Relaxed crystal structures

La6AgIn3Se14 (P3), relaxed in r2SCAN:
{"group": "P3", "cell": {"a": 10.602, "c": 6.745}, "sites": [["La", "3d", 0.3767, 0.2233, 0.25], ["La", "3d", 0.6247, 0.7811, 0.7458], ["In", "1a", 0, 0, 0.0565], ["Ag", "1a", 0, 0, 0.5424], ["In", "1c", "2/3", "1/3", 0.674], ["In", "1b", "1/3", "2/3", 0.1667], ["Se", "3d", 0.106, 0.2507, 0.3054], ["Se", "3d", 0.8928, 0.7538, 0.831], ["Se", "3d", 0.515, 0.0803, 0.5089], ["Se", "3d", 0.4818, 0.9197, 0.0014], ["Se", "1c", "2/3", "1/3", 0.0517], ["Se", "1b", "1/3", "2/3", 0.5455]]}

La4In2O9 (P21/c), relaxed in r2SCAN:
{"group": "P2_1/c", "cell": {"a": 7.95, "b": 11.474, "c": 12.185, "beta": 107.97}, "sites": [["La", "4e", 0.5161, 0.1166, 0.7718], ["La", "4e", 0.0153, 0.1039, 0.7931], ["La", "4e", 0.337, 0.1204, 0.4295], ["La", "4e", 0.8329, 0.1159, 0.4074], ["In", "4e", 0.1996, 0.1735, 0.1178], ["In", "4e", 0.6568, 0.1688, 0.1], ["O", "4e", 0.7849, 0.2377, 0.7454], ["O", "4e", 0.2347, 0.2385, 0.7706], ["O", "4e", 0.2221, 0.0063, 0.1715], ["O", "4e", 0.0573, 0.2362, 0.9624], ["O", "4e", 0.4249, 0.2515, 0.1014], ["O", "4e", 0.6264, 0.237, 0.9419], ["O", "4e", 0.7065, 0.0109, 0.1794], ["O", "4e", 0.0799, 0.9909, 0.399], ["O", "4e", 0.5682, 0.0049, 0.3984]]}

La3AgIn2Se8 (I-42d), relaxed in r2SCAN:
{"group": "I-42d", "cell": {"a": 14.682, "c": 14.692}, "sites": [["La", "8d", 0.976, 0.25, 0.125], ["La", "8d", 0.2691, 0.25, 0.125], ["La", "8c", 0, 0, 0.3536], ["Ag", "8d", 0.6248, 0.25, 0.125], ["In", "16e", 0.9902, 0.733, 0.3845], ["Se", "16e", 0.8898, 0.6385, 0.4876], ["Se", "16e", 0.8976, 0.8359, 0.2722], ["Se", "16e", 0.1069, 0.6455, 0.2867], ["Se", "16e", 0.0853, 0.8523, 0.478]]}

La3AgIn2Se8 (I-42d), relaxed in r2SCANh:
{"group": "I-42d", "cell": {"a": 14.67, "c": 14.681}, "sites": [["La", "8d", 0.9757, 0.25, 0.125], ["La", "8d", 0.2695, 0.25, 0.125], ["La", "8c", 0, 0, 0.3532], ["Ag", "8d", 0.625, 0.25, 0.125], ["In", "16e", 0.9905, 0.7332, 0.3845], ["Se", "16e", 0.8902, 0.6389, 0.4873], ["Se", "16e", 0.8981, 0.8359, 0.2723], ["Se", "16e", 0.1069, 0.646, 0.2868], ["Se", "16e", 0.0854, 0.8524, 0.4777]]}

La3AgIn2S8 (I-42d), relaxed in r2SCAN:
{"group": "I-42d", "cell": {"a": 14.086, "c": 14.103}, "sites": [["La", "8d", 0.9768, 0.25, 0.125], ["La", "8d", 0.2703, 0.25, 0.125], ["La", "8c", 0, 0, 0.3539], ["Ag", "8d", 0.6241, 0.25, 0.125], ["In", "16e", 0.9888, 0.7309, 0.3847], ["S", "16e", 0.8899, 0.6379, 0.4877], ["S", "16e", 0.8981, 0.8346, 0.2734], ["S", "16e", 0.107, 0.6473, 0.2875], ["S", "16e", 0.083, 0.8506, 0.4771]]}

La3AgIn2Te8 (I-42d), relaxed in r2SCAN:
{"group": "I-42d", "cell": {"a": 15.719, "c": 15.726}, "sites": [["La", "8d", 0.9785, 0.25, 0.125], ["La", "8d", 0.2665, 0.25, 0.125], ["La", "8c", 0, 0, 0.3561], ["Ag", "8d", 0.6269, 0.25, 0.125], ["In", "16e", 0.9914, 0.734, 0.3849], ["Te", "16e", 0.8889, 0.6379, 0.4883], ["Te", "16e", 0.8957, 0.8367, 0.2731], ["Te", "16e", 0.1061, 0.6424, 0.2861], ["Te", "16e", 0.087, 0.8522, 0.4806]]}

La3AuIn2Se8 (I-42d), relaxed in r2SCAN:
{"group": "I-42d", "cell": {"a": 14.59, "c": 14.864}, "sites": [["La", "8d", 0.9801, 0.25, 0.125], ["La", "8d", 0.2752, 0.25, 0.125], ["La", "8c", 0, 0, 0.3592], ["Au", "8d", 0.6804, 0.25, 0.125], ["In", "16e", 0.9919, 0.7294, 0.3881], ["Se", "16e", 0.8897, 0.6303, 0.4859], ["Se", "16e", 0.8906, 0.8332, 0.281], ["Se", "16e", 0.1086, 0.6445, 0.289], ["Se", "16e", 0.0836, 0.8537, 0.4759]]}

La3AgIn2Se8 (Pmc21), relaxed in r2SCAN:
{"group": "Pmc2_1", "cell": {"a": 4.193, "b": 14.798, "c": 11.919}, "sites": [["La", "2a", 0, 0.402, 0.736], ["La", "2b", 0.5, 0.0692, 0.256], ["In", "2a", 0, 0.8531, 0.4316], ["In", "2b", 0.5, 0.6366, 0.5595], ["La", "2a", 0, 0.3355, 0.3901], ["Ag", "2b", 0.5, 0.1438, 0.5911], ["Se", "2a", 0, 0.9193, 0.2232], ["Se", "2b", 0.5, 0.5554, 0.7637], ["Se", "2a", 0, 0.2406, 0.1366], ["Se", "2b", 0.5, 0.284, 0.8607], ["Se", "2a", 0, 0.5271, 0.4998], ["Se", "2b", 0.5, 0.9519, 0.496], ["Se", "2a", 0, 0.1411, 0.4107], ["Se", "2b", 0.5, 0.3267, 0.5721]]}

La3AgIn2Se8 (Cmc21), relaxed in r2SCAN:
{"group": "Cmc2_1", "cell": {"a": 4.119, "b": 29.945, "c": 11.846}, "sites": [["Ag", "4a", 0, 0.1732, 0], ["La", "4a", 0, 0.28, 0.1259], ["La", "4a", 0, 0.4077, 0.2969], ["La", "4a", 0, 0.4567, 0.6423], ["In", "4a", 0, 0.064, 0.4654], ["In", "4a", 0, 0.3314, 0.8331], ["Se", "4a", 0, 0.0316, 0.6769], ["Se", "4a", 0, 0.0841, 0.9818], ["Se", "4a", 0, 0.1046, 0.2657], ["Se", "4a", 0, 0.1707, 0.7703], ["Se", "4a", 0, 0.2222, 0.4076], ["Se", "4a", 0, 0.2962, 0.627], ["Se", "4a", 0, 0.3772, 0.0343], ["Se", "4a", 0, 0.4907, 0.9043]]}

NaLa3In2Se8 (Cmc21), relaxed in r2SCAN:
{"group": "Cmc2_1", "cell": {"a": 4.098, "b": 30.39, "c": 12.098}, "sites": [["Na", "4a", 0, 0.1752, 0], ["La", "4a", 0, 0.2868, 0.1301], ["La", "4a", 0, 0.4147, 0.2848], ["La", "4a", 0, 0.4543, 0.632], ["In", "4a", 0, 0.064, 0.4493], ["In", "4a", 0, 0.33, 0.8358], ["Se", "4a", 0, 0.0288, 0.6584], ["Se", "4a", 0, 0.0819, 0.9709], ["Se", "4a", 0, 0.1077, 0.2549], ["Se", "4a", 0, 0.1624, 0.7608], ["Se", "4a", 0, 0.2209, 0.4268], ["Se", "4a", 0, 0.2884, 0.6465], ["Se", "4a", 0, 0.3805, 0.0227], ["Se", "4a", 0, 0.4891, 0.8873]]}

NaLa3In2Se8 (I-42d), relaxed in r2SCAN:
{"group": "I-42d", "cell": {"a": 14.733, "c": 14.847}, "sites": [["La", "8d", 0.9733, 0.25, 0.125], ["La", "8d", 0.2695, 0.25, 0.125], ["La", "8c", 0, 0, 0.3488], ["Na", "8d", 0.6185, 0.25, 0.125], ["In", "16e", 0.9917, 0.7364, 0.3815], ["Se", "16e", 0.8913, 0.6437, 0.4851], ["Se", "16e", 0.9007, 0.8377, 0.2673], ["Se", "16e", 0.1075, 0.6475, 0.2853], ["Se", "16e", 0.087, 0.8568, 0.4719]]}

Li3La6ZnIn3Se16 (R3c), relaxed in r2SCANh:
{"group": "R3c", "cell": {"a": 20.54, "c": 12.586}, "sites": [["La", "18b", 0.0668, 0.1539, 0.181], ["La", "18b", 0.9264, 0.3393, 0.8259], ["Li", "18b", 0.836, 0.0431, 0.42], ["Zn", "6a", 0, 0, 0.9794], ["In", "18b", 0.8226, 0.1478, 0.6783], ["Se", "6a", 0, 0, 0.7874], ["Se", "18b", 0.7573, 0.0144, 0.7455], ["Se", "18b", 0.1302, 0.0739, 0.0512], ["Se", "18b", 0.7651, 0.2258, 0.7504], ["Se", "18b", 0.2575, 0.0367, 0.7329], ["Se", "18b", 0.843, 0.6628, 0.4732]]}

La6Ag3ZnIn3Se16 (R3c), relaxed in r2SCANh:
{"group": "R3c", "cell": {"a": 20.732, "c": 12.658}, "sites": [["La", "18b", 0.0628, 0.1529, 0.181], ["La", "18b", 0.9282, 0.3412, 0.8214], ["Ag", "18b", 0.8413, 0.0463, 0.4134], ["Zn", "6a", 0, 0, 0.9794], ["In", "18b", 0.8223, 0.1498, 0.6747], ["Se", "6a", 0, 0, 0.7886], ["Se", "18b", 0.7582, 0.0177, 0.7415], ["Se", "18b", 0.1283, 0.0752, 0.0546], ["Se", "18b", 0.7688, 0.2303, 0.7459], ["Se", "18b", 0.2615, 0.0375, 0.7267], ["Se", "18b", 0.8379, 0.6579, 0.4709]]}

La6AgIn3Te2Se12 (P3), relaxed in r2SCANh:
{"group": "P3", "cell": {"a": 10.788, "c": 6.801}, "sites": [["La", "3d", 0.3688, 0.2332, 0.25], ["La", "3d", 0.6329, 0.7714, 0.75], ["In", "1a", 0, 0, 0.0545], ["Ag", "1a", 0, 0, 0.5408], ["In", "1c", "2/3", "1/3", 0.6388], ["In", "1b", "1/3", "2/3", 0.1339], ["Se", "3d", 0.0955, 0.2449, 0.2975], ["Se", "3d", 0.9027, 0.7591, 0.8281], ["Se", "3d", 0.5051, 0.0844, 0.487], ["Se", "3d", 0.4904, 0.9161, 0.981], ["Te", "1c", "2/3", "1/3", 0.0337], ["Te", "1b", "1/3", "2/3", 0.5296]]}

La6AgIn3Te14 (P3), relaxed in r2SCAN:
{"group": "P3", "cell": {"a": 11.504, "c": 7.057}, "sites": [["La", "3d", 0.3686, 0.2202, 0.25], ["La", "3d", 0.6228, 0.7758, 0.7424], ["In", "1a", 0, 0, -0.0714], ["Ag", "1a", 0, 0, 0.3306], ["In", "1c", "2/3", "1/3", 0.667], ["In", "1b", "1/3", "2/3", 0.1522], ["Te", "3d", 0.1128, 0.2699, 0.2898], ["Te", "3d", 0.8878, 0.7377, 0.7984], ["Te", "3d", 0.5144, 0.0804, 0.5007], ["Te", "3d", 0.4866, 0.9214, -0.0064], ["Te", "1c", "2/3", "1/3", 0.0572], ["Te", "1b", "1/3", "2/3", 0.5434]]}
